Relaxed structures: Pnma PbCl2(100) on F-43m AlAs(100)

4 cells of PbCl2(100) on 10 of AlAs(100), with [02-1] along [02-1]; the film is strained by −1.0% and −1.0% in the plane and +1.2% along its normal. The learned potential PET-MAD placed the film on the substrate, for up to three pairs of terminations. DFT then relaxed up to 6 Å on each side of the interface, with the rest of the substrate held and the rest of the film rigid, and the same atoms of each slab alone.

The interface (Al70As70Cl80Pb40), relaxed in r2SCAN+rVV10:
260
Lattice="-4.0073 12.0219 0 -12.0219 -4.0073 0 0 0 56" pbc="T T F"
As -6.008 -0.023 7.012
As -10.015 3.984 7.012
As -2.001 3.984 7.012
As -14.023 7.992 7.012
As -6.008 7.992 7.012
Al -12.547 0.002 8.809
Al -7.49 -0.001 8.805
Al -4.533 0.002 8.809
Al -11.498 4.006 8.805
Al -8.54 4.009 8.809
Al -3.483 4.006 8.805
Al -15.505 8.014 8.805
Al -12.547 8.017 8.809
Al -7.49 8.014 8.805
Al -4.533 8.017 8.809
As -12.018 -2.002 10.121
As -8.015 -2.003 10.123
As -12.022 2.004 10.123
As -8.011 2.005 10.121
As -4.007 2.004 10.123
As -12.018 6.012 10.121
As -8.015 6.012 10.123
As -4.003 6.012 10.121
As -8.011 10.02 10.121
As -4.007 10.019 10.123
Al -10.017 1.98 11.55
Al -2.003 1.98 11.55
Al -14.024 5.987 11.55
Al -6.01 5.987 11.55
Al -10.017 9.994 11.55
Al -10.018 -1.98 11.552
Al -14.026 2.028 11.552
Al -6.011 2.027 11.552
Al -10.018 6.035 11.552
Al -6.011 10.042 11.552
As -10.018 0 12.961
As -6.011 0 12.961
As -2.004 0 12.961
As -14.026 4.007 12.961
As -10.018 4.007 12.961
As -6.011 4.007 12.961
As -2.004 4.007 12.961
As -14.026 8.015 12.961
As -10.018 8.015 12.961
As -6.011 8.015 12.961
Al -12.022 0 14.378
Al -8.015 0 14.378
Al -4.007 0 14.378
Al 0 0 14.378
Al -12.022 4.007 14.378
Al -8.015 4.007 14.378
Al -4.007 4.007 14.378
Al -12.022 8.015 14.378
Al -8.015 8.015 14.378
Al -4.007 8.015 14.378
As -12.022 -2.004 15.795
As -8.015 -2.004 15.795
As -12.022 2.004 15.795
As -8.015 2.004 15.795
As -4.007 2.004 15.795
As -12.022 6.011 15.795
As -8.015 6.011 15.795
As -4.007 6.011 15.795
As -8.015 10.018 15.795
As -4.007 10.018 15.795
Al -10.018 -2.004 17.212
Al -6.011 -2.004 17.212
Al -10.018 2.004 17.212
Al -6.011 2.004 17.212
Al -2.004 2.004 17.212
Al -14.026 6.011 17.212
Al -10.018 6.011 17.212
Al -6.011 6.011 17.212
Al -2.004 6.011 17.212
Al -6.011 10.018 17.212
As -10.018 0 18.628
As -6.011 0 18.628
As -2.004 0 18.628
As -14.026 4.007 18.628
As -10.018 4.007 18.628
As -6.011 4.007 18.628
As -2.004 4.007 18.628
As -14.026 8.015 18.628
As -10.018 8.015 18.628
As -6.011 8.015 18.628
Al -12.022 0 20.045
Al -8.015 0 20.045
Al -4.007 0 20.045
Al 0 0 20.045
Al -12.022 4.007 20.045
Al -8.015 4.007 20.045
Al -4.007 4.007 20.045
Al -12.022 8.015 20.045
Al -8.015 8.015 20.045
Al -4.007 8.015 20.045
As -12.017 2 21.445
As -4.021 2.008 21.438
As -7.993 10.008 21.439
As -4.009 10.015 21.448
As -12.011 -2.003 21.458
As -8.014 -2.009 21.457
As -8.054 2.015 21.494
As -11.981 6.014 21.473
As -8.009 6.008 21.469
As -3.995 6.013 21.497
Al -2.023 1.964 22.827
Al -14.021 6.032 22.838
Al -9.997 9.946 22.841
Al -10.005 -1.991 22.887
Al -13.972 2.013 22.892
Al -10.083 2 22.925
Al -6.007 2.057 22.855
Al -9.978 6.025 22.941
Al -6.024 6.045 22.906
Al -6.001 9.96 22.872
As -6.029 -0.005 24.146
As -1.995 -0.037 24.261
As -1.92 3.941 24.273
As -14.039 4.045 24.288
As -6.005 4.038 24.341
As -14.009 8.023 24.266
As -10.025 0.002 24.388
As -10.09 3.98 24.365
As -9.874 8.029 24.368
As -6.019 8.018 24.384
Al -4.063 -0.442 25.472
Al -3.906 4.558 25.511
Al -12.109 4.726 25.611
Al -11.952 7.893 25.646
Al -12.013 -3.939 25.691
Al -12.006 -0.718 25.666
Al -7.921 0.099 25.695
Al -8.062 3.835 25.749
Al -3.982 7.89 25.773
Al -7.89 8.24 26.027
Cl -8.095 -1.957 26.756
Cl -3.981 10.027 26.823
Cl -8.3 5.758 26.852
As -7.323 1.961 27.105
As -3.264 6.058 27.21
As -8.696 10.239 27.267
As -12.294 -2.288 27.396
As -11.975 6.262 27.372
Cl -6.386 7.9 27.85
Pb -5.493 5.246 28.824
Pb -13.841 8.33 28.781
Pb -6.615 10.377 29.106
Pb -8.52 1.438 29.562
Cl -6.186 0.173 30.122
Cl -3.646 3.836 30.322
Cl -13.684 3.847 30.392
Cl -9.442 -1.295 30.508
Cl -11.508 7.751 30.483
Cl -15.346 7.159 30.744
Cl -5.243 7.094 30.829
Cl -7.211 3.48 30.863
Cl -8.224 9.101 30.989
Cl -12.319 0.649 31.296
Cl -2.509 0.643 31.302
Cl -10.366 4.623 31.372
Pb -7.206 -2.024 32.166
Pb -13.006 5.873 32.158
Pb -2.9 6.108 32.155
Pb -5.053 2.091 32.269
Pb -12.076 -1.99 32.409
Pb -8.057 5.914 32.525
Pb -10.204 2.03 32.585
Pb -5.997 10.064 32.654
Cl -7.538 0.755 33.185
Cl -5.463 4.75 33.313
Cl -3.446 8.738 33.277
Cl -13.502 8.766 33.267
Cl -2.145 3.056 34.046
Cl -4.163 -0.915 34.114
Cl -12.252 3.121 34.103
Cl -10.132 7.135 34.051
Cl -10.598 -0.191 34.467
Cl -0.58 -0.191 34.467
Cl -8.594 3.816 34.467
Cl -6.591 7.823 34.467
Cl -7.298 -1.849 35.375
Cl -5.295 2.158 35.375
Cl -13.309 6.165 35.375
Cl -3.291 6.165 35.375
Pb -12.69 0.851 36.115
Pb -2.672 0.851 36.115
Pb -10.687 4.858 36.115
Pb -8.683 8.866 36.115
Pb -9.687 -3.164 36.3
Pb -7.683 0.844 36.3
Pb -5.679 4.851 36.3
Pb -3.676 8.858 36.3
Cl -12.308 -1.847 37.042
Cl -10.305 2.16 37.042
Cl -8.301 6.168 37.042
Cl -6.297 10.175 37.042
Cl -5.588 -0.193 37.952
Cl -13.603 3.815 37.952
Cl -3.585 3.815 37.952
Cl -11.599 7.822 37.952
Cl -9.194 -0.899 38.297
Cl -7.191 3.108 38.297
Cl -15.205 7.115 38.297
Cl -5.187 7.115 38.297
Cl -12.496 0.754 39.206
Cl -2.477 0.754 39.206
Cl -10.492 4.762 39.206
Cl -8.488 8.769 39.206
Pb -7.103 -1.939 39.941
Pb -5.099 2.068 39.941
Pb -13.114 6.076 39.941
Pb -3.095 6.076 39.941
Pb -12.113 -1.942 40.13
Pb -10.109 2.066 40.13
Pb -8.106 6.073 40.13
Pb -6.102 10.08 40.13
Cl -7.484 0.755 40.867
Cl -5.48 4.762 40.867
Cl -13.495 8.769 40.867
Cl -3.477 8.769 40.867
Cl -4.187 -0.901 41.778
Cl -12.201 3.107 41.778
Cl -2.183 3.107 41.778
Cl -10.198 7.114 41.778
Cl -10.598 -0.191 42.125
Cl -0.58 -0.191 42.125
Cl -8.594 3.816 42.125
Cl -6.591 7.823 42.125
Cl -7.305 -1.838 43.023
Cl -5.301 2.169 43.023
Cl -13.316 6.176 43.023
Cl -3.298 6.176 43.023
Pb -12.646 0.817 43.75
Pb -2.628 0.817 43.75
Pb -10.643 4.825 43.75
Pb -8.639 8.832 43.75
Pb -9.676 -3.161 44.024
Pb -7.672 0.846 44.024
Pb -5.669 4.854 44.024
Pb -3.665 8.861 44.024
Cl -12.357 -1.821 44.857
Cl -10.354 2.187 44.857
Cl -8.35 6.194 44.857
Cl -6.346 10.201 44.857
Cl -5.441 -0.267 45.517
Cl -13.456 3.74 45.517
Cl -3.437 3.74 45.517
Cl -11.452 7.748 45.517
Cl -9.058 -0.961 46.014
Cl -7.055 3.046 46.014
Cl -15.069 7.053 46.014
Cl -5.051 7.053 46.014
Pb -7.112 -1.953 47.518
Pb -5.108 2.054 47.518
Pb -13.123 6.062 47.518
Pb -3.104 6.062 47.518
Cl -6.928 0.467 48.886
Cl -4.925 4.475 48.886
Cl -12.939 8.482 48.886
Cl -2.921 8.482 48.886
